Relaxed surfaces of Mn3Cu5 (Cmmm)

Miller indices refer to the conventional cell with roughly a = 7.3 Å, b = 7.4 Å, c = 3.7 Å. A slab's termination, or an adsorbate's site, needn't be the most stable one. Unless it was free, the lattice is the bulk crystal's, which may come from another functional.

A (221) slab (50 Cu and 30 Mn atoms), relaxed in r2SCAN:
80
Lattice="10.4304 0 0 -5.3914 9.058 0 0 0 22.832" pbc="T T F"
Mn 3.948 0.722 7.057
Mn 9.183 0.824 7.086
Mn 5.209 3.03 7.094
Mn 1.252 5.251 7.057
Mn 6.488 5.353 7.086
Mn 2.513 7.559 7.094
Cu 1.352 0.771 7.21
Cu 6.571 0.795 7.246
Cu 0.017 3.032 7.248
Cu 2.582 3.02 7.215
Cu 7.843 3.052 7.242
Cu -1.344 5.3 7.21
Cu 3.875 5.324 7.246
Cu -0.114 7.549 7.215
Cu -2.679 7.561 7.248
Cu 5.147 7.581 7.242
Cu 0.067 1.54 9.296
Mn 2.695 1.53 9.282
Cu 5.302 1.533 9.309
Cu 7.921 1.53 9.288
Mn -1.263 3.784 9.28
Cu 1.352 3.811 9.323
Mn 3.956 3.813 9.29
Cu 6.547 3.821 9.278
Cu -2.629 6.069 9.296
Mn -0.001 6.059 9.282
Cu 2.606 6.062 9.309
Cu 5.225 6.059 9.288
Mn -3.959 8.313 9.28
Cu -1.343 8.34 9.323
Mn 1.26 8.342 9.29
Cu 3.851 8.35 9.278
Mn 0.176 0.03 11.416
Cu 2.799 0.021 11.434
Cu 5.391 0.03 11.416
Cu 7.984 0.039 11.398
Cu -1.172 2.295 11.416
Mn 1.44 2.306 11.449
Cu 4.044 2.295 11.416
Mn 6.647 2.283 11.383
Cu 0.103 4.55 11.434
Mn -2.52 4.559 11.416
Cu 2.696 4.559 11.416
Cu 5.288 4.568 11.398
Cu -3.867 6.824 11.416
Mn -1.256 6.835 11.449
Cu 1.348 6.824 11.416
Mn 3.951 6.812 11.383
Mn 4.131 0.776 13.542
Cu 6.735 0.778 13.509
Cu 8.021 3.049 13.536
Cu 0.166 3.059 13.544
Cu 2.785 3.057 13.523
Mn 5.392 3.059 13.55
Mn 1.435 5.305 13.542
Cu 4.039 5.307 13.509
Cu -2.53 7.588 13.544
Cu 0.089 7.586 13.523
Mn 2.696 7.588 13.55
Cu 5.325 7.578 13.536
Cu 1.54 0.768 13.554
Mn 9.35 0.805 13.552
Cu -1.155 5.297 13.554
Mn 6.654 5.334 13.552
Cu 0.244 1.538 15.59
Cu 5.505 1.569 15.617
Cu 8.071 1.557 15.584
Cu 1.517 3.795 15.586
Cu 6.736 3.818 15.622
Cu -2.452 6.067 15.59
Cu 2.809 6.098 15.617
Cu 5.375 6.086 15.584
Cu -1.179 8.324 15.586
Cu 4.04 8.347 15.622
Mn 2.878 1.559 15.738
Mn -1.096 3.765 15.746
Mn 0.182 6.088 15.738
Mn -3.792 8.294 15.746
Mn 4.14 3.867 15.775
Mn 1.444 8.396 15.775

A (010) slab (20 Cu and 12 Mn atoms, net moment 0.8 μB), relaxed in r2SCAN with the first 16 atoms held:
32
Lattice="3.6249 0 0 0 7.499 0 0 0 27.2634" pbc="T T F"
Mn 1.812 0 10.844
Cu 0 1.875 10.863
Mn 1.812 3.749 10.883
Cu 0 5.624 10.863
Mn 0 0 12.715
Cu 1.812 1.898 12.715
Cu 0 3.749 12.715
Cu 1.812 5.601 12.715
Mn 1.812 3.749 14.548
Mn 1.812 0 14.587
Cu 0 1.875 14.567
Cu 0 5.624 14.567
Cu 0 0 16.419
Cu 1.812 1.852 16.419
Mn 0 3.749 16.419
Cu 1.812 5.647 16.419
Mn 1.812 3.749 7.023
Mn 1.812 0 7.092
Cu 0 1.84 7.334
Cu 0 5.659 7.334
Cu 0 0 9.008
Cu 1.812 1.851 9.034
Mn 0 3.749 8.987
Cu 1.812 5.648 9.034
Mn 1.812 0 18.294
Cu 0 1.857 18.256
Mn 1.812 3.749 18.265
Cu 0 5.642 18.256
Cu 1.812 1.948 20.006
Cu 0 3.749 20.035
Cu 1.812 5.551 20.006
Mn 0 0 20.244

A (001) slab (30 Cu and 18 Mn atoms), relaxed in r2SCAN with the first 16 atoms held:
48
Lattice="7.499 0 0 0 7.4081 0 0 0 23.3422" pbc="T T F"
Cu 1.898 0 10.765
Cu 5.601 0 10.765
Mn 3.749 1.833 10.765
Mn 0 1.871 10.765
Cu 1.852 3.704 10.765
Cu 5.647 3.704 10.765
Mn 0 5.537 10.765
Mn 3.749 5.575 10.765
Mn 0 0 12.577
Cu 3.749 0 12.577
Cu 1.875 1.852 12.577
Cu 5.624 1.852 12.577
Cu 0 3.704 12.577
Mn 3.749 3.704 12.577
Cu 1.875 5.556 12.577
Cu 5.624 5.556 12.577
Mn 0 1.828 7.049
Mn 3.749 1.876 7.049
Mn 3.749 5.533 7.049
Mn 0 5.58 7.049
Cu 1.92 0 7.308
Cu 5.579 0 7.308
Cu 1.829 3.704 7.308
Cu 5.67 3.704 7.308
Cu 3.749 0 8.932
Cu 0 3.704 8.932
Mn 0 0 8.963
Cu 1.875 1.852 8.963
Cu 5.624 1.852 8.963
Mn 3.749 3.704 8.963
Cu 1.875 5.556 8.963
Cu 5.624 5.556 8.963
Cu 1.889 0 14.383
Cu 5.61 0 14.383
Mn 3.749 1.831 14.4
Mn 0 1.873 14.4
Cu 1.86 3.704 14.383
Cu 5.639 3.704 14.383
Mn 0 5.535 14.4
Mn 3.749 5.577 14.4
Cu 1.875 1.852 16.098
Cu 5.624 1.852 16.098
Cu 1.875 5.556 16.098
Cu 5.624 5.556 16.098
Cu 3.749 0 16.156
Cu 0 3.704 16.156
Mn 0 0 16.287
Mn 3.749 3.704 16.287

A (100) slab (20 Cu and 12 Mn atoms), relaxed in r2SCAN with the first 16 atoms held:
32
Lattice="3.6249 0 0 0 7.4081 0 0 0 27.4264" pbc="T T F"
Cu 1.812 0 10.936
Cu 0 1.852 10.913
Cu 1.812 3.704 10.889
Cu 0 5.556 10.913
Cu 0 0 12.787
Mn 1.812 1.833 12.787
Mn 0 3.704 12.787
Mn 1.812 5.575 12.787
Cu 1.812 0 14.639
Cu 0 1.852 14.662
Cu 1.812 3.704 14.685
Cu 0 5.556 14.662
Mn 0 0 16.537
Mn 1.812 1.871 16.537
Cu 0 3.704 16.537
Mn 1.812 5.537 16.537
Cu 1.812 0 7.204
Cu 0 1.884 7.24
Cu 0 5.524 7.24
Cu 1.812 3.704 7.288
Mn 0 0 9.032
Mn 1.812 1.876 9.021
Mn 1.812 5.532 9.021
Cu 0 3.704 9.078
Cu 1.812 0 18.369
Cu 0 1.898 18.416
Cu 1.812 3.704 18.443
Cu 0 5.51 18.416
Cu 0 0 20.044
Mn 0 3.704 20.335
Mn 1.812 1.71 20.357
Mn 1.812 5.698 20.357
